Relaxed point defects in In2TeS (R3m)

Each is one defect in a periodic cell, named by the atoms that it adds and removes. Nearby atoms may have rearranged, and its site needn't be the most stable one. Unless it was free, the lattice is the bulk crystal's, which may come from another functional.

One interstitial Te atom (In24S12Te13, charge +2), loosely relaxed in r2SCAN+rVV10:
49
Lattice="-8.2007 2.3673 -8.4961 -2.0502 -8.2856 -8.4961 -10.2508 1.1837 8.4961" pbc="T T T"
In -10.299 -6.04 -14.292
Te -12.247 -4.747 -12.794
S -4.113 -7.123 -9.619
S -14.289 -3.612 -9.629
S -6.323 -3.525 -9.618
S -10.278 -3.58 -9.498
S -8.249 -0.212 -9.509
In -16.333 -4.82 -8.649
In -12.323 -4.807 -8.481
In -14.386 -1.282 -8.515
In -8.261 -4.772 -8.442
In -10.326 -1.257 -8.354
In -6.132 -1.244 -8.394
In -16.251 -4.708 -5.889
In -4.062 -4.796 -5.844
In -12.35 -4.825 -5.677
In -8.13 -4.773 -5.678
In -14.365 -1.315 -5.745
In -6.151 -1.226 -5.63
In -10.231 -1.137 -5.589
Te -18.447 -3.124 -4.922
Te -8.188 -7.133 -4.236
Te -14.364 -3.601 -4.165
Te -10.255 -3.6 -4.21
Te -6.099 -3.599 -4.195
Te -12.361 -0.013 -4.238
Te -4.177 0.156 -4.232
Te -8.158 0.027 -4.13
Te -16.009 0.17 -4.003
Te -2.598 -3.416 -3.815
In -18.481 -0.657 -3.176
S -10.195 -6.286 -1.395
S -8.034 -2.359 -1.238
S -12.372 -2.339 -1.154
In -10.147 -3.747 -1.125
S -6.192 1.198 -1.055
S -14.309 1.058 -0.956
S -10.291 1.117 -1.003
S -4.136 -2.379 -0.873
In -12.276 -7.008 -0.083
In -14.412 -3.562 -0.145
In -8.211 -0.059 -0.022
In -4.126 0.043 0.011
In -12.277 -0.095 0.106
Te -11.075 -3.729 1.588
In -8.215 -0.037 2.756
In -4.096 -0.005 2.771
In -12.379 -0.079 2.894
Te -10.27 1.084 4.288

One interstitial Te atom (In24S12Te13, charge +4), relaxed in r2SCAN+rVV10:
49
Lattice="-8.2007 2.3673 -8.4961 -2.0502 -8.2856 -8.4961 -10.2508 1.1837 8.4961" pbc="T T T"
In -10.202 -5.887 -14.159
Te -12.339 -4.935 -12.623
Te -8.215 -4.739 -12.555
S -10.456 -3.51 -9.766
S -8.26 0.079 -9.493
S -4.07 -7.169 -9.443
S -14.406 -3.55 -9.427
S -6.161 -3.549 -9.4
In -8.539 -4.955 -8.89
In -12.34 -4.76 -8.514
In -16.469 -4.707 -8.468
In -10.282 -1.256 -8.525
In -20.397 -4.679 -8.427
In -14.32 -1.184 -8.425
Te -5.927 -3.383 -6.487
In -8.439 -4.888 -6.106
In -10.244 -1.23 -5.769
In -16.575 -4.79 -5.692
In -12.14 -4.779 -5.745
In -14.161 -1.072 -5.683
In -4.105 -4.656 -4.549
In -6.076 -1.185 -4.506
Te -14.336 -3.563 -4.398
Te -16.416 0.012 -4.409
Te -8.124 -6.982 -4.277
Te -10.104 -3.567 -4.276
Te -12.19 0.047 -4.159
Te -8.41 0.083 -4.119
Te -1.823 -3.343 -4.015
Te -3.792 0.135 -4.01
Te -6.454 -3.703 -3.48
In -14.262 -3.59 -1.524
In -16.398 0.108 -1.54
S -6.21 0.946 -1.275
S -10.25 -5.918 -1.112
S -12.157 -2.322 -1.14
S -14.248 1.291 -1.136
S -4.106 -2.389 -1.027
S -10.272 1.164 -1.036
S -8.234 -2.447 -0.916
In -10.278 -3.641 0.035
In -12.315 -0.006 -0.023
In -8.24 -0.046 -0.018
In -4.173 -0.025 -0.026
In -12.247 0.043 2.741
In -4.124 -0.004 2.73
In -10.424 -3.665 2.811
In -8.152 0.16 2.752
Te -10.209 1.205 4.295

One interstitial Te atom (In24S12Te13, charge -2), loosely relaxed in r2SCAN+rVV10:
49
Lattice="-8.2007 2.3673 -8.4961 -2.0502 -8.2856 -8.4961 -10.2508 1.1837 8.4961" pbc="T T T"
In -10.302 -5.901 -14.274
Te -8.183 -4.76 -12.825
Te -12.218 -4.64 -12.652
S -14.443 -3.753 -9.617
S -10.257 -3.593 -9.643
S -6.161 -3.503 -9.615
S -8.215 0.017 -9.548
In -8.256 -4.811 -8.722
In -16.441 -4.847 -8.558
In -12.288 -4.754 -8.598
In -10.319 -1.18 -8.554
In -6.129 -7.036 -8.202
In -8.266 -4.856 -5.978
In -16.415 -4.806 -5.806
In -12.284 -4.779 -5.806
In -4.115 -4.743 -5.849
In -10.309 -1.289 -5.772
In -14.249 -1.231 -5.848
In -6.177 -1.159 -5.791
In -12.227 2.141 -5.174
Te -6.276 -3.619 -4.474
Te -1.95 -3.612 -4.389
Te -16.352 -0.046 -4.398
Te -8.271 -7.119 -4.283
Te -10.226 -3.676 -4.285
Te -14.37 -3.623 -4.342
Te -8.271 -0.013 -4.332
Te -4.102 -0.033 -4.274
Te -12.309 -0.333 -3.985
Te -4.14 -2.855 -1.813
S -6.333 1.215 -1.386
S -14.107 -5.756 -1.295
S -8.22 -2.431 -1.156
S -10.238 -6.009 -1.115
S -12.233 -2.352 -1.118
S -14.374 1.113 -1.138
S -10.279 1.158 -1.118
In -8.142 -0.024 -0.185
In -12.363 -7.063 -0.064
In -6.155 -3.663 -0.138
In -10.227 -3.622 -0.137
In -14.303 -3.517 -0.116
In -16.432 0.006 -0.065
In -12.295 -0.017 -0.075
S -3.95 -1.107 1.066
In -10.186 -3.621 2.613
In -8.162 -0.058 2.596
In -12.314 -0.03 2.697
Te -10.216 1.103 4.135

One interstitial Te atom (In24S12Te13, charge -4), loosely relaxed in r2SCAN+rVV10:
49
Lattice="-8.2007 2.3673 -8.4961 -2.0502 -8.2856 -8.4961 -10.2508 1.1837 8.4961" pbc="T T T"
In -10.36 -6.001 -14.072
Te -8.238 -4.71 -12.817
Te -12.323 -4.806 -12.517
S -6.712 -3.255 -9.772
S -4.084 -7.363 -9.72
S -14.416 -3.858 -9.407
S -10.434 -3.57 -9.379
S -8.493 0.11 -9.432
In -8.282 -4.689 -8.495
In -14.475 -1.409 -8.509
In -6.417 -1.088 -8.542
In -16.606 -4.896 -8.436
In -10.362 -1.218 -8.428
In -2.177 -8.201 -8.346
In -12.301 -4.905 -8.306
In -3.477 -4.951 -6.136
In -8.146 -4.75 -5.756
In -14.537 -1.352 -5.756
In -6.01 -1.252 -5.821
In -16.459 -4.909 -5.662
In -10.212 -1.304 -5.673
In -12.165 2.401 -5.695
In -12.26 -4.831 -5.52
Te -5.8 -3.753 -4.643
Te -12.42 -0.105 -4.415
Te -8.122 -7.117 -4.243
Te -14.426 -3.661 -4.153
Te -8.171 -0.163 -4.195
Te -16.508 -0.112 -4.233
Te -10.131 -3.629 -4.122
Te -4.412 0.043 -3.862
Te -2.077 -3.78 -3.644
S -12.047 -2.399 -1.675
In -12.305 0.772 -1.433
S -15.182 1.522 -1.423
S -9.562 1.37 -1.105
S -8.16 -2.358 -0.962
S -4.24 -2.462 -0.889
S -5.995 1.152 -0.882
S -10.344 -5.776 -0.739
In -14.374 -3.298 -0.548
In -10.464 -3.255 -0.019
In -3.953 -0.034 0.038
In -8.016 -0.048 0.156
Te -12.937 -0.61 1.184
In -10.575 -3.416 2.764
In -8.178 -0.069 2.901
In -12.389 -0.084 3.775
Te -10.068 1.175 4.589

One interstitial Te atom (In24S12Te13, charge +1, atomic moments summing to 0.6 μB), loosely relaxed in r2SCAN+rVV10:
49
Lattice="-8.2007 2.3673 -8.4961 -2.0502 -8.2856 -8.4961 -10.2508 1.1837 8.4961" pbc="T T T"
In -10.303 -6.044 -14.341
Te -12.229 -4.767 -12.776
In -8.266 -2.238 -11.403
S -14.277 -3.58 -9.661
S -4.123 -7.106 -9.607
S -6.334 -3.527 -9.574
S -10.24 -3.56 -9.462
S -8.238 -0.159 -9.507
In -16.313 -4.828 -8.701
In -4.159 -4.749 -8.578
In -12.327 -4.787 -8.501
In -14.363 -1.257 -8.508
In -8.243 -4.78 -8.377
In -6.14 -1.221 -8.397
In -10.283 -1.216 -8.33
In -16.229 -4.744 -5.947
In -4.023 -4.766 -5.774
In -12.385 -4.777 -5.695
In -14.429 -1.237 -5.732
In -8.145 -4.77 -5.619
In -6.143 -1.224 -5.629
In -10.211 -1.111 -5.563
Te -18.432 -3.165 -5.024
Te -4.156 0.159 -4.257
Te -8.21 -7.151 -4.233
Te -14.415 -3.564 -4.197
Te -10.284 -3.585 -4.214
Te -6.111 -3.592 -4.183
Te -12.359 -0.019 -4.238
Te -16.219 0.11 -4.083
Te -8.13 0.057 -4.128
Te -2.464 -3.39 -3.854
S -10.194 -6.298 -1.395
S -12.406 -2.328 -1.168
S -8.014 -2.329 -1.24
In -10.147 -3.738 -1.131
S -14.324 1.041 -1.001
S -10.291 1.131 -1.015
S -6.17 1.214 -1.03
S -4.091 -2.372 -0.885
In -12.296 -7.084 -0.127
In -8.206 -0.041 -0.024
In -4.105 0.044 0.03
In -12.289 -0.089 0.078
Te -11.04 -3.694 1.536
In -8.251 -0.056 2.754
In -4.094 0 2.794
In -12.357 -0.091 2.863
Te -10.287 1.133 4.256

One interstitial Te atom (In24S12Te13, charge -1, atomic moments summing to 0.6 μB), loosely relaxed in r2SCAN+rVV10:
49
Lattice="-8.2007 2.3673 -8.4961 -2.0502 -8.2856 -8.4961 -10.2508 1.1837 8.4961" pbc="T T T"
In -10.299 -5.909 -14.259
Te -8.173 -4.761 -12.841
Te -12.187 -4.634 -12.616
S -3.898 -6.923 -9.776
S -14.436 -3.745 -9.652
S -10.246 -3.591 -9.607
S -6.157 -3.522 -9.624
S -8.209 0.017 -9.564
In -8.243 -4.765 -8.684
In -6.152 -7.248 -8.559
In -16.447 -4.83 -8.585
In -12.307 -4.769 -8.599
In -14.368 -1.318 -8.642
In -10.299 -1.175 -8.55
In -8.219 -4.875 -5.931
In -16.41 -4.797 -5.837
In -12.307 -4.785 -5.819
In -4.113 -4.733 -5.787
In -10.307 -1.253 -5.77
In -14.268 -1.244 -5.85
In -6.188 -1.18 -5.797
In -12.234 2.179 -5.072
Te -10.215 -3.672 -4.352
Te -6.265 -3.607 -4.419
Te -1.949 -3.608 -4.387
Te -16.355 -0.053 -4.394
Te -14.377 -3.626 -4.346
Te -8.257 -0.018 -4.318
Te -4.093 -0.035 -4.329
Te -8.299 -7.113 -4.224
Te -12.318 -0.338 -3.987
Te -4.13 -2.779 -1.757
S -6.315 1.245 -1.394
S -8.225 -2.432 -1.164
S -10.275 -6.003 -1.127
S -12.267 -2.371 -1.109
S -14.373 1.115 -1.141
S -10.254 1.146 -1.132
In -8.153 -0.049 -0.164
In -10.234 -3.622 -0.137
In -14.314 -3.483 -0.071
In -16.429 0.004 -0.072
In -12.29 -0.015 -0.09
In -0.055 0.014 -0.045
S -3.949 -1.032 1.15
In -10.185 -3.621 2.61
In -8.148 -0.06 2.618
In -12.293 -0.038 2.676
Te -10.216 1.109 4.13

One interstitial S atom (In24S13Te12, charge +2), loosely relaxed in r2SCAN+rVV10:
49
Lattice="-8.2007 2.3673 -8.4961 -2.0502 -8.2856 -8.4961 -10.2508 1.1837 8.4961" pbc="T T T"
In -10.14 -5.923 -14.386
Te -12.29 -4.728 -13.053
Te -8.28 -4.753 -12.71
S -6.356 -3.756 -10.034
S -10.265 -3.605 -9.558
S -8.147 -0.068 -9.505
S -4.121 -7.054 -9.384
S -14.322 -3.575 -9.444
In -12.275 -4.791 -8.456
In -8.223 -4.779 -8.509
In -10.274 -1.249 -8.531
In -16.391 -4.705 -8.441
In -14.31 -1.183 -8.442
S -4.934 -2.583 -7.105
In -10.279 -1.217 -5.771
In -12.249 -4.781 -5.681
In -16.43 -4.704 -5.654
In -8.134 -4.718 -5.694
In -18.447 -1.218 -5.694
In -14.26 -1.14 -5.668
In -4.237 -4.456 -5.268
In -5.967 -1.37 -5.033
Te -8.21 0.031 -4.358
Te -16.379 0.015 -4.25
Te -8.192 -7.106 -4.223
Te -14.302 -3.537 -4.244
Te -10.22 -3.535 -4.245
Te -1.952 -3.447 -4.184
Te -12.216 0.017 -4.166
Te -3.924 0.115 -4.024
Te -6.363 -3.727 -3.689
S -10.154 -5.876 -1.135
S -4.094 -2.397 -1.099
S -10.237 1.193 -1.101
S -6.212 1.154 -1.067
S -14.245 1.258 -1.117
S -12.231 -2.294 -1.004
S -8.178 -2.349 -0.971
In -16.263 -0.19 -0.729
In -14.426 -3.384 -0.603
In -12.167 -7.085 -0.121
In -10.187 -3.58 0.03
In -4.196 -0.06 -0.022
In -8.247 0.025 0.033
In -12.264 0.081 0.057
In -4.214 -0.076 2.728
In -12.225 0.117 2.824
In -8.228 0.063 2.812
Te -10.195 1.213 4.409

One interstitial S atom (In24S13Te12, charge -2), relaxed in r2SCAN+rVV10:
49
Lattice="-8.2007 2.3673 -8.4961 -2.0502 -8.2856 -8.4961 -10.2508 1.1837 8.4961" pbc="T T T"
In -10.276 -5.926 -14.443
Te -12.318 -4.791 -12.853
Te -8.279 -4.789 -12.784
S -14.473 -3.704 -9.571
S -10.242 -3.529 -9.595
S -6.117 -3.537 -9.558
S -3.999 -6.537 -9.429
S -7.684 -0.186 -9.412
In -10.247 -0.991 -8.784
In -12.294 -4.672 -8.556
In -8.171 -4.716 -8.566
In -16.469 -4.827 -8.473
In -14.708 -1.389 -8.456
In -10.243 -1.157 -6.003
In -12.326 -4.698 -5.778
In -8.162 -4.721 -5.779
In -16.427 -4.775 -5.693
In -14.508 -1.286 -5.725
In -4.131 -4.644 -5.572
In -6.066 -1.265 -5.589
Te -12.33 -0.015 -4.487
Te -8.132 -7.146 -4.378
Te -10.249 -3.476 -4.384
Te -8.246 0.006 -4.384
Te -14.365 -3.601 -4.195
Te -16.44 -0.005 -4.185
Te -6.236 -3.602 -4.067
Te -2.006 -3.555 -4.14
Te -4.078 0.015 -4.116
S -2.053 -1.185 -1.566
S -8.394 -2.393 -1.086
S -6.135 1.184 -1.097
S -10.254 -5.924 -1.046
S -12.277 -2.191 -0.974
S -14.184 1.122 -0.995
S -10.172 1.223 -1.038
S -4.62 -2.646 -0.946
In -3.922 -0.068 -0.295
In -8.14 -0.035 -0.054
In -10.358 -3.57 0.014
In -12.146 0.093 0.131
In -14.325 -3.234 0.187
In -16.115 -0.131 0.166
In -4.064 -0.004 2.492
In -8.172 -0.06 2.726
In -10.273 -3.573 2.791
In -12.248 0.029 2.915
Te -10.126 1.249 4.248
In -10.397 1.115 8.253

One interstitial S atom (In24S13Te12, charge -4), loosely relaxed in r2SCAN+rVV10:
49
Lattice="-8.2007 2.3673 -8.4961 -2.0502 -8.2856 -8.4961 -10.2508 1.1837 8.4961" pbc="T T T"
Te -12.201 -4.95 -13.166
Te -8.316 -4.773 -12.725
S -7.858 -0.281 -9.877
S -4.668 -6.902 -9.772
S -10.248 -3.657 -9.694
S -6.132 -3.555 -9.639
S -14.239 -3.478 -9.643
In -8.198 -4.843 -8.748
In -4.22 -4.779 -8.574
In -12.239 -4.711 -8.62
In -16.312 -4.523 -8.523
In -9.017 -1.778 -8.039
S -10.843 -0.183 -7.441
In -7.942 2.01 -6.201
In -8.28 -4.594 -6.005
In -6.358 -1.16 -5.885
In -14.309 -1.131 -5.886
In -4.119 -4.782 -5.812
In -12.381 -4.742 -5.832
In -16.484 -4.631 -5.762
In -10.399 -0.899 -5.173
Te -6.233 -3.584 -4.418
Te -16.438 -0.021 -4.394
Te -4.214 0.053 -4.372
Te -8.273 -6.95 -4.321
Te -10.329 -3.559 -4.338
Te -14.36 -3.478 -4.317
Te -2.172 -3.566 -4.165
Te -8.109 -0.001 -3.977
Te -12.651 0.18 -4.006
S -4.68 -2.071 -1.623
S -10.036 -5.781 -1.167
S -6.397 1.152 -1.221
S -12.36 -2.379 -1.066
S -10.325 1.162 -1.09
S -8.368 -2.384 -0.972
S -14.142 1.38 -1.009
In -6.075 -3.433 -0.18
In -4.344 -0.093 -0.181
In -16.165 0.049 -0.136
In -10.344 -3.603 0.023
In -12.279 -0.02 0.025
In -8.296 -0.002 -0.048
In -4.281 -0.016 2.603
In -8.235 0.054 2.74
In -10.405 -3.595 2.798
In -12.375 -0.031 2.806
Te -10.314 1.214 4.269
In -10.436 1.066 7.845

In in place of one Te atom (In25S12Te11, charge +1), relaxed in r2SCAN+rVV10:
48
Lattice="-8.2007 2.3673 -8.4961 -2.0502 -8.2856 -8.4961 -10.2508 1.1837 8.4961" pbc="T T T"
In -9.75 -5.631 -14.408
Te -12.028 -4.761 -12.819
In -8.159 -4.908 -11.397
S -4.137 -7.088 -9.618
S -14.299 -3.537 -9.606
S -8.196 -0.03 -9.637
S -10.171 -3.583 -9.372
S -6.284 -3.631 -9.412
In -16.445 -4.726 -8.78
In -12.324 -4.769 -8.48
In -4.122 -4.779 -8.494
In -6.196 -1.183 -8.512
In -10.21 -1.119 -8.465
In -8.224 -4.713 -8.055
In -16.693 -4.655 -5.99
In -18.523 -1.63 -5.926
In -14.34 -1.171 -5.764
In -12.351 -4.732 -5.69
In -4.156 -4.734 -5.716
In -6.165 -1.247 -5.731
In -10.168 -1.034 -5.67
In -12.163 2.356 -5.666
In -8.245 -4.759 -5.32
Te -1.955 -3.684 -4.355
Te -14.593 -3.599 -4.379
Te -4.145 0.117 -4.357
Te -16.582 -0.27 -4.33
Te -8.042 0.255 -4.307
Te -8.172 -7.269 -4.159
Te -10.364 -3.419 -4.159
Te -12.322 -0.018 -4.202
Te -6.089 -3.519 -4.088
S -10.252 -5.909 -1.354
S -12.396 -2.368 -1.088
S -8.189 -2.327 -1.139
S -4.056 -2.338 -1.06
S -14.391 1.101 -1.108
S -10.27 1.167 -1.048
S -6.176 1.258 -0.792
In -12.263 -7.085 -0.174
In -10.262 -3.587 -0.206
In -6.135 -3.523 -0.058
In -12.336 -0.024 -0.022
In -4.026 -0.009 0.049
In -8.275 -0.047 0.053
In -8.247 -0.131 2.845
In -12.263 -0.01 2.763
Te -10.258 1.175 4.297

In in place of one Te atom (In25S12Te11, charge +3), loosely relaxed in r2SCAN+rVV10:
48
Lattice="-8.2007 2.3673 -8.4961 -2.0502 -8.2856 -8.4961 -10.2508 1.1837 8.4961" pbc="T T T"
In -9.964 -5.725 -14.355
Te -12.13 -4.728 -12.799
In -8.249 -4.807 -11.433
S -4.091 -7.104 -9.577
S -14.33 -3.551 -9.578
S -8.19 0.004 -9.585
S -6.322 -3.652 -9.518
S -10.111 -3.624 -9.451
S -8.203 -6.959 -9.445
In -16.434 -4.736 -8.711
In -12.305 -4.78 -8.519
In -4.13 -4.755 -8.519
In -10.232 -1.158 -8.503
In -6.176 -1.215 -8.536
In -8.193 -4.735 -8.064
In -16.611 -4.652 -5.873
In -18.502 -1.556 -5.858
In -12.34 -4.728 -5.709
In -4.17 -4.695 -5.717
In -6.146 -1.263 -5.735
In -14.337 -1.184 -5.721
In -10.216 -1.12 -5.689
In -12.233 2.353 -5.684
In -8.221 -4.762 -5.316
Te -1.975 -3.664 -4.323
Te -14.523 -3.592 -4.295
Te -16.553 -0.19 -4.322
Te -4.134 0.075 -4.322
Te -8.09 0.167 -4.321
Te -12.306 -0.013 -4.208
Te -8.187 -7.255 -4.13
Te -10.359 -3.466 -4.147
Te -6.093 -3.509 -4.06
S -10.237 -5.921 -1.298
S -12.349 -2.382 -1.092
S -4.077 -2.353 -1.068
S -8.199 -2.349 -1.091
S -14.372 1.134 -1.088
S -10.255 1.173 -1.099
In -12.232 -7.072 -0.199
In -10.262 -3.593 -0.198
In -6.132 -3.54 -0.015
In -12.302 -0.02 -0.035
In -8.239 0.001 -0.015
In -4.061 -0.009 0.001
In -8.204 -0.075 2.796
In -12.252 -0.007 2.756
Te -10.232 1.177 4.266

In in place of one Te atom (In25S12Te11, charge -1), relaxed in r2SCAN+rVV10:
48
Lattice="-8.2007 2.3673 -8.4961 -2.0502 -8.2856 -8.4961 -10.2508 1.1837 8.4961" pbc="T T T"
In -10.095 -5.393 -14.281
Te -12.377 -4.688 -12.698
In -8.242 -5.13 -11.682
S -8.222 -0.051 -9.669
S -4.189 -7.07 -9.635
S -14.264 -3.515 -9.599
S -6.248 -3.65 -9.509
S -10.173 -3.612 -9.467
In -16.39 -4.772 -8.6
In -12.305 -4.761 -8.498
In -4.126 -4.78 -8.487
In -10.213 -1.167 -8.529
In -8.201 -4.742 -8.205
In -16.545 -4.288 -5.832
In -18.405 -1.935 -5.829
In -6.163 -1.085 -5.827
In -12.213 -4.753 -5.709
In -4.112 -4.694 -5.69
In -14.32 -1.183 -5.708
In -10.172 -1.081 -5.73
In -8.14 -4.739 -5.444
Te -8.112 0.325 -4.404
Te -4.157 0.253 -4.423
Te -1.899 -3.707 -4.337
Te -14.286 -3.582 -4.285
Te -16.525 -0.263 -4.26
Te -8.246 -7.22 -4.189
Te -10.233 -3.441 -4.18
Te -6.071 -3.367 -4.182
Te -12.271 0.002 -4.23
S -10.253 -5.962 -1.241
S -14.365 1.086 -1.153
S -8.194 -2.375 -1.092
S -4.076 -2.352 -1.068
S -12.354 -2.396 -1.044
S -10.277 1.139 -1.011
S -6.219 1.178 -0.822
In -10.258 -3.652 -0.056
In -16.436 -0.025 -0.114
In -6.137 -3.546 -0.011
In -12.366 -0.046 0.01
In -4.05 -0.019 0.013
In -8.295 -0.102 0.092
In -12.307 -0.028 2.806
In -4.085 -0.004 2.785
In -8.29 -0.184 2.881
Te -10.275 1.17 4.301
In -10.262 1.177 8.425

In in place of one Te atom (In25S12Te11, charge -3), relaxed in r2SCAN+rVV10:
48
Lattice="-8.2007 2.3673 -8.4961 -2.0502 -8.2856 -8.4961 -10.2508 1.1837 8.4961" pbc="T T T"
In -10.314 -5.9 -16.9
In -10.083 -5.399 -14.097
Te -12.41 -4.656 -12.61
In -8.207 -5.429 -11.764
S -10.602 -3.354 -9.557
S -5.812 -3.321 -9.572
S -4.192 -7.034 -9.528
S -14.456 -3.498 -9.509
S -8.226 -0.019 -9.508
In -8.212 -4.611 -9.03
In -12.427 -4.71 -8.49
In -16.463 -4.706 -8.371
In -10.309 -1.12 -8.443
In -8.148 -4.727 -6.122
In -12.278 -4.814 -5.727
In -18.387 -1.903 -5.747
In -14.308 -1.182 -5.661
In -10.223 -1.127 -5.667
In -6.135 -1.055 -5.734
In -12.235 2.331 -5.673
In -4.101 -4.676 -5.645
In -16.598 -4.358 -5.559
Te -8.263 -7.073 -4.441
Te -10.144 -3.602 -4.374
Te -1.88 -3.703 -4.278
Te -6.249 -3.478 -4.331
Te -4.011 0.072 -4.341
Te -8.177 0.249 -4.339
Te -14.234 -3.576 -4.211
Te -16.488 -0.212 -4.208
Te -12.289 -0.001 -4.126
S -10.304 -6.007 -1.098
S -8.167 -2.464 -1.137
S -12.251 -2.372 -1.076
S -4.104 -2.355 -1.068
S -14.284 1.268 -1.072
S -10.246 1.163 -1.021
S -6.206 0.839 -0.877
In -10.218 -3.633 -0.002
In -6.137 -3.522 0.02
In -8.289 -0.202 0.049
In -12.309 -0.028 -0.032
In -16.318 0.112 -0.008
In -14.276 -3.498 0.058
In -4.067 -0.07 0.06
In -8.294 -0.209 2.821
In -12.26 -0.125 2.751
Te -10.269 1.119 4.289

In in place of one S atom (In25S11Te12, charge +1), relaxed in r2SCAN+rVV10:
48
Lattice="-8.2007 2.3673 -8.4961 -2.0502 -8.2856 -8.4961 -10.2508 1.1837 8.4961" pbc="T T T"
In -10.299 -5.921 -14.421
Te -8.237 -4.907 -12.762
Te -12.253 -4.768 -12.708
S -4.352 -7.05 -9.563
S -14.113 -3.466 -9.582
S -10.194 -3.57 -9.53
S -6.153 -3.519 -9.535
S -8.286 -0.067 -9.49
In -16.272 -4.476 -8.606
In -12.215 -4.727 -8.451
In -4.137 -4.733 -8.474
In -14.284 -1.157 -8.457
In -8.163 -4.7 -8.441
In -10.264 -1.262 -8.432
In -16.348 -4.755 -5.789
In -4.149 -4.767 -5.687
In -12.338 -4.747 -5.665
In -14.339 -1.216 -5.665
In -6.144 -1.208 -5.719
In -8.182 -4.735 -5.638
In -10.269 -1.217 -5.614
In -12.269 2.302 -5.612
In -18.429 -1.3 -5.543
Te -8.201 0.028 -4.282
Te -4.08 -0.018 -4.264
Te -14.379 -3.572 -4.161
Te -2.068 -3.589 -4.226
Te -6.146 -3.536 -4.154
Te -16.386 -0.022 -4.165
Te -8.253 -7.118 -4.141
Te -12.31 -0.056 -4.114
Te -10.272 -3.681 -4.045
In -10.289 -5.954 -1.891
S -12.236 -2.438 -0.974
S -8.127 -2.277 -1.021
S -4.058 -2.334 -0.967
S -10.243 1.217 -1.041
S -6.177 1.236 -1.018
S -14.365 1.284 -1.033
In -12.426 -7.018 -0.278
In -12.318 0.034 -0.073
In -16.398 0.041 -0.002
In -8.193 0.084 0.022
In -4.198 0.025 0.086
In -10.099 -3.367 0.156
In -12.37 -0.092 2.705
In -8.212 -0.045 2.797
Te -10.315 1.112 4.227

In in place of one S atom (In25S11Te12, charge -1), loosely relaxed in r2SCAN+rVV10:
48
Lattice="-8.2007 2.3673 -8.4961 -2.0502 -8.2856 -8.4961 -10.2508 1.1837 8.4961" pbc="T T T"
In -10.327 -5.974 -14.456
Te -8.206 -4.753 -13.039
Te -12.243 -4.764 -12.74
S -4.298 -7.077 -9.572
S -14.147 -3.499 -9.556
S -8.279 -0.209 -9.572
S -10.227 -3.598 -9.514
S -6.166 -3.566 -9.527
In -16.298 -4.77 -8.721
In -8.182 -4.714 -8.45
In -4.104 -4.74 -8.5
In -14.337 -1.162 -8.467
In -12.251 -4.736 -8.429
In -10.282 -1.26 -8.444
In -16.297 -4.795 -5.897
In -12.312 -4.705 -5.651
In -8.169 -4.72 -5.666
In -4.077 -4.75 -5.71
In -14.364 -1.185 -5.675
In -10.252 -1.174 -5.667
In -6.124 -1.167 -5.709
Te -8.191 0.039 -4.257
Te -14.394 -3.558 -4.196
Te -10.23 -3.562 -4.151
Te -2.019 -3.601 -4.213
Te -6.112 -3.535 -4.201
Te -16.445 -0.03 -4.212
Te -12.308 0.001 -4.185
Te -4.121 0.041 -4.183
Te -8.198 -7.08 -4.142
In -10.247 -5.888 -1.429
S -12.413 -2.24 -1.068
S -14.307 1.05 -1.08
S -4.085 -2.356 -0.991
S -8.068 -2.165 -1.039
S -10.27 1.195 -0.964
S -6.196 1.252 -1.024
In -10.228 -3.409 -0.244
In -16.391 -0.017 -0.004
In -4.183 0.025 0.037
In -12.325 0.01 0.094
In -8.187 0.093 0.088
In -10.247 -3.472 2.584
In -4.089 -0.002 2.823
In -12.34 -0.022 2.87
In -8.191 -0.001 2.862
Te -10.256 1.201 4.331
In -10.349 1.097 8.21

In in place of one S atom (In25S11Te12, charge -3), relaxed in r2SCAN+rVV10:
48
Lattice="-8.2007 2.3673 -8.4961 -2.0502 -8.2856 -8.4961 -10.2508 1.1837 8.4961" pbc="T T T"
In -10.331 -6.042 -14.414
Te -8.215 -4.728 -12.998
Te -12.275 -4.774 -12.75
S -4.181 -7.072 -9.553
S -8.187 -0.16 -9.625
S -10.26 -3.561 -9.452
S -6.182 -3.581 -9.471
S -14.21 -3.498 -9.5
In -16.533 -4.659 -8.688
In -4.088 -4.75 -8.489
In -6.154 -1.2 -8.469
In -10.23 -1.123 -8.523
In -12.308 -4.725 -8.386
In -8.22 -4.728 -8.434
In -14.322 -1.176 -8.428
In -16.273 -4.768 -5.861
In -10.2 -1.102 -5.763
In -8.201 -4.75 -5.655
In -4.049 -4.747 -5.696
In -6.163 -1.159 -5.673
In -12.321 -4.702 -5.602
In -14.342 -1.197 -5.642
Te -8.139 -7.129 -4.168
Te -6.127 -3.561 -4.214
Te -10.217 -3.467 -4.198
Te -2.052 -3.549 -4.165
Te -16.418 -0.035 -4.179
Te -12.26 0.027 -4.234
Te -4.138 0.03 -4.167
Te -14.382 -3.541 -4.115
Te -8.198 0.006 -4.149
In -10.219 -5.869 -1.996
S -4.122 -2.379 -1.071
S -12.432 -2.314 -1.117
S -14.348 1.073 -1.018
S -6.214 1.236 -1.004
S -8.086 -2.236 -0.937
S -10.276 1.187 -0.91
In -12.106 -7.064 -0.243
In -10.266 -3.684 -0.213
In -4.105 0.007 -0.057
In -12.366 -0.076 0.055
In -8.191 0.045 0.13
In -10.28 -3.421 2.611
In -4.079 -0.006 2.712
In -12.349 0.006 2.821
In -8.207 0.001 2.908
Te -10.309 1.191 4.351
